Relaxed structures from a DFT study of the etch step (*Si)2(*SiCl)SiCl + HCl(g) → (*Si)2SiCl2 + *SiHCl (HCl breaking the Si-Si dimer bond; biaxially strained by +2%) on Si(100)-(2×1), with one Cl on each dimer atom

They can include metastable forms, forms that only their symmetry keeps from distorting, and reference structures, such as a clean host or a free molecule. Many lattices were held, and may come from another functional. Learned potentials proposed many of the starting structures, and made any amorphous part.

A slab (9 Cl, 17 H and 56 Si atoms), relaxed in r2SCAN+rVV10 with the first 32 atoms held:
82
Lattice="11.089 0 0 0 11.089 0 0 0 27.5" pbc="T T F"
H 0.821 0.821 6.004
H 6.364 0.82 6
H 1.951 1.951 6.004
H 7.497 1.952 6
H 3.594 3.594 6.004
H 9.137 3.592 6
H 4.723 4.723 6.004
H 10.269 4.724 6
H 0.82 6.364 6
H 6.366 6.366 6.004
H 1.952 7.497 6
H 7.495 7.495 6.004
H 3.592 9.137 6
H 9.138 9.138 6.004
H 4.724 10.269 6
H 10.268 10.268 6.004
Si 0 0 6.927
Si 5.545 0 6.927
Si 2.772 2.772 6.927
Si 8.317 2.772 6.927
Si 0 5.545 6.927
Si 5.545 5.545 6.927
Si 2.772 8.317 6.927
Si 8.317 8.317 6.927
Si 4.158 1.386 8.286
Si 9.703 1.386 8.286
Si 1.386 4.158 8.286
Si 6.931 4.158 8.286
Si 4.158 6.931 8.286
Si 9.703 6.931 8.286
Si 1.386 9.703 8.286
Si 6.931 9.703 8.286
Si 8.296 0.022 9.618
Si 5.567 2.75 9.618
Si 11.067 2.794 9.619
Si 8.339 5.522 9.619
Si 2.75 5.567 9.618
Si 0.022 8.295 9.619
Si 5.522 8.339 9.619
Si 2.794 11.066 9.619
Si 1.385 1.385 10.87
Si 4.159 4.159 10.868
Si 6.931 6.931 10.87
Si 9.702 9.702 10.87
Si 6.932 1.387 11.038
Si 9.704 4.159 11.04
Si 1.387 6.931 11.038
Si 4.159 9.703 11.04
Si -0.001 0 12.165
Si 2.773 2.772 12.164
Si 5.544 5.544 12.164
Si 8.316 8.317 12.167
Si 5.547 0.001 12.42
Si 8.318 2.771 12.421
Si 0.001 5.546 12.419
Si 2.772 8.318 12.42
Si 9.78 1.309 13.639
Si 4.083 1.461 13.637
Si 1.461 4.083 13.637
Si 6.858 4.237 13.638
Si 4.237 6.858 13.638
Si 9.626 7.005 13.639
Si 7.005 9.626 13.64
Si 1.31 9.78 13.638
Si 2.249 0.526 14.823
Si 0.527 2.248 14.824
Si 5.018 3.301 14.816
Si 3.3 5.019 14.815
Si 7.792 6.07 14.828
Si 6.07 7.792 14.828
Si 10.564 8.84 14.822
Si 8.842 10.562 14.824
Cl 2.74 0.037 16.761
Cl 0.041 2.736 16.763
Cl 5.494 2.828 16.77
Cl 2.825 5.495 16.769
Cl 8.263 5.582 16.769
Cl 5.583 8.263 16.77
Cl 11.057 8.352 16.759
Cl 8.357 11.051 16.762
H 5.036 5.059 18.448
Cl 5.516 5.533 19.538

A slab (9 Cl, 17 H and 56 Si atoms), relaxed in r2SCAN+rVV10 with the first 32 atoms held:
82
Lattice="11.089 0 0 0 11.089 0 0 0 27.5" pbc="T T F"
H 0.821 0.821 6.004
H 6.364 0.82 6
H 1.951 1.951 6.004
H 7.497 1.952 6
H 3.594 3.594 6.004
H 9.137 3.592 6
H 4.723 4.723 6.004
H 10.269 4.724 6
H 0.82 6.364 6
H 6.366 6.366 6.004
H 1.952 7.497 6
H 7.495 7.495 6.004
H 3.592 9.137 6
H 9.138 9.138 6.004
H 4.724 10.269 6
H 10.268 10.268 6.004
Si 0 0 6.927
Si 5.545 0 6.927
Si 2.772 2.772 6.927
Si 8.317 2.772 6.927
Si 0 5.545 6.927
Si 5.545 5.545 6.927
Si 2.772 8.317 6.927
Si 8.317 8.317 6.927
Si 4.158 1.386 8.286
Si 9.703 1.386 8.286
Si 1.386 4.158 8.286
Si 6.931 4.158 8.286
Si 4.158 6.931 8.286
Si 9.703 6.931 8.286
Si 1.386 9.703 8.286
Si 6.931 9.703 8.286
Si 8.295 0.023 9.619
Si 5.568 2.75 9.618
Si 11.066 2.795 9.618
Si 8.339 5.522 9.618
Si 2.75 5.567 9.618
Si 0.022 8.294 9.619
Si 5.522 8.339 9.618
Si 2.795 11.066 9.618
Si 1.385 1.385 10.868
Si 4.159 4.158 10.868
Si 6.93 6.93 10.868
Si 9.703 9.703 10.869
Si 6.931 1.386 11.04
Si 9.702 4.158 11.039
Si 1.386 6.931 11.039
Si 4.159 9.702 11.04
Si 0 0 12.166
Si 2.773 2.771 12.161
Si 5.545 5.544 12.165
Si 8.316 8.316 12.163
Si 5.545 0 12.42
Si 8.317 2.772 12.422
Si 11.087 5.546 12.419
Si 2.771 8.318 12.422
Si 9.778 1.31 13.641
Si 4.081 1.46 13.636
Si 1.459 4.08 13.633
Si 6.856 4.236 13.64
Si 4.235 6.857 13.638
Si 9.626 7.007 13.638
Si 7.007 9.627 13.638
Si 1.309 9.779 13.641
Si 2.248 0.524 14.826
Si 0.527 2.246 14.824
Si 5.019 3.296 14.82
Si 3.298 5.014 14.809
Si 7.792 6.07 14.826
Si 6.07 7.792 14.826
Si 10.562 8.842 14.824
Si 8.84 10.564 14.826
Cl 2.732 0.057 16.769
Cl 0.061 2.737 16.768
Cl 5.476 2.825 16.771
Cl 2.812 5.497 16.763
Cl 8.279 5.582 16.764
Cl 5.582 8.277 16.766
Cl 11.045 8.353 16.764
Cl 8.353 11.05 16.765
H 2.862 3.459 18.411
Cl 2.826 2.835 19.531

A slab (9 Cl, 17 H and 56 Si atoms), relaxed in r2SCAN+rVV10 with the first 32 atoms held:
82
Lattice="11.089 0 0 0 11.089 0 0 0 27.5" pbc="T T F"
H 0.821 0.821 6.004
H 6.364 0.82 6
H 1.951 1.951 6.004
H 7.497 1.952 6
H 3.594 3.594 6.004
H 9.137 3.592 6
H 4.723 4.723 6.004
H 10.269 4.724 6
H 0.82 6.364 6
H 6.366 6.366 6.004
H 1.952 7.497 6
H 7.495 7.495 6.004
H 3.592 9.137 6
H 9.138 9.138 6.004
H 4.724 10.269 6
H 10.268 10.268 6.004
Si 0 0 6.927
Si 5.545 0 6.927
Si 2.772 2.772 6.927
Si 8.317 2.772 6.927
Si 0 5.545 6.927
Si 5.545 5.545 6.927
Si 2.772 8.317 6.927
Si 8.317 8.317 6.927
Si 4.158 1.386 8.286
Si 9.703 1.386 8.286
Si 1.386 4.158 8.286
Si 6.931 4.158 8.286
Si 4.158 6.931 8.286
Si 9.703 6.931 8.286
Si 1.386 9.703 8.286
Si 6.931 9.703 8.286
Si 8.295 0.022 9.619
Si 5.567 2.75 9.618
Si 11.067 2.794 9.619
Si 8.34 5.521 9.618
Si 2.75 5.567 9.618
Si 0.023 8.294 9.618
Si 5.522 8.339 9.618
Si 2.794 11.067 9.619
Si 1.386 1.386 10.87
Si 4.158 4.157 10.868
Si 6.932 6.93 10.866
Si 9.704 9.703 10.869
Si 6.931 1.386 11.039
Si 9.703 4.158 11.04
Si 1.386 6.931 11.039
Si 4.158 9.703 11.039
Si 0 0 12.166
Si 2.773 2.772 12.165
Si 5.546 5.544 12.16
Si 8.319 8.315 12.162
Si 5.544 0.001 12.419
Si 8.318 2.771 12.422
Si 0.001 5.544 12.42
Si 2.771 8.318 12.42
Si 9.78 1.31 13.641
Si 4.083 1.462 13.639
Si 1.462 4.082 13.64
Si 6.854 4.233 13.636
Si 4.232 6.852 13.632
Si 9.63 7.007 13.639
Si 7.009 9.63 13.634
Si 1.31 9.779 13.641
Si 2.249 0.525 14.825
Si 0.527 2.247 14.826
Si 5.02 3.297 14.823
Si 3.299 5.018 14.821
Si 7.79 6.071 14.816
Si 6.071 7.791 14.805
Si 10.563 8.843 14.826
Si 8.842 10.564 14.825
Cl 2.74 0.039 16.764
Cl 0.043 2.735 16.765
Cl 5.509 2.832 16.766
Cl 2.835 5.513 16.765
Cl 8.242 5.607 16.772
Cl 5.587 8.276 16.758
Cl 11.043 8.355 16.766
Cl 8.352 11.045 16.766
H 5.659 6.251 18.427
Cl 5.517 5.709 19.581

A slab (9 Cl, 17 H and 56 Si atoms), relaxed in r2SCAN+rVV10 with the first 32 atoms held:
82
Lattice="11.089 0 0 0 11.089 0 0 0 27.5" pbc="T T F"
H 0.821 0.821 6.004
H 6.364 0.82 6
H 1.951 1.951 6.004
H 7.497 1.952 6
H 3.594 3.594 6.004
H 9.137 3.592 6
H 4.723 4.723 6.004
H 10.269 4.724 6
H 0.82 6.364 6
H 6.366 6.366 6.004
H 1.952 7.497 6
H 7.495 7.495 6.004
H 3.592 9.137 6
H 9.138 9.138 6.004
H 4.724 10.269 6
H 10.268 10.268 6.004
Si 0 0 6.927
Si 5.544 0 6.927
Si 2.772 2.772 6.927
Si 8.317 2.772 6.927
Si 0 5.544 6.927
Si 5.544 5.544 6.927
Si 2.772 8.317 6.927
Si 8.317 8.317 6.927
Si 4.158 1.386 8.286
Si 9.703 1.386 8.286
Si 1.386 4.158 8.286
Si 6.931 4.158 8.286
Si 4.158 6.931 8.286
Si 9.703 6.931 8.286
Si 1.386 9.703 8.286
Si 6.931 9.703 8.286
Si 8.299 0.018 9.615
Si 5.565 2.751 9.619
Si 11.081 2.797 9.614
Si 8.331 5.531 9.616
Si 2.749 5.568 9.629
Si 0.026 8.291 9.624
Si 5.52 8.325 9.614
Si 2.786 11.074 9.617
Si 1.399 1.405 10.891
Si 4.16 4.158 10.882
Si 6.912 6.919 10.89
Si 9.705 9.701 10.872
Si 6.933 1.382 11.025
Si 9.732 4.188 11.006
Si 4.128 9.672 11.007
Si 1.386 6.93 11.059
Si 0.009 0.003 12.164
Si 2.796 2.786 12.21
Si 5.531 5.522 12.21
Si 8.314 8.308 12.163
Si 8.369 2.79 12.346
Si 5.525 11.035 12.347
Si 11.086 5.556 12.449
Si 2.759 8.319 12.45
Si 9.783 1.346 13.592
Si 4.092 1.357 13.59
Si 6.96 4.224 13.589
Si 6.97 9.62 13.594
Si 1.458 4.082 13.684
Si 4.234 6.856 13.686
Si 9.625 7.047 13.678
Si 1.269 9.78 13.679
Si 5.323 2.994 14.728
H 4.263 4.055 14.722
Si 8.738 10.666 14.742
Si 2.241 0.514 14.837
Si 0.514 2.238 14.839
Si 7.803 6.074 14.835
Si 6.078 7.799 14.84
Si 10.432 8.972 14.853
Si 2.81 5.503 15.049
Cl 1.413 6.903 15.673
Cl 8.194 0.125 16.647
Cl 5.798 2.522 16.653
Cl 2.745 0.049 16.778
Cl 0.011 2.713 16.777
Cl 8.273 5.569 16.775
Cl 5.608 8.296 16.782
Cl 3.405 4.902 16.932
Cl 10.567 8.838 16.915
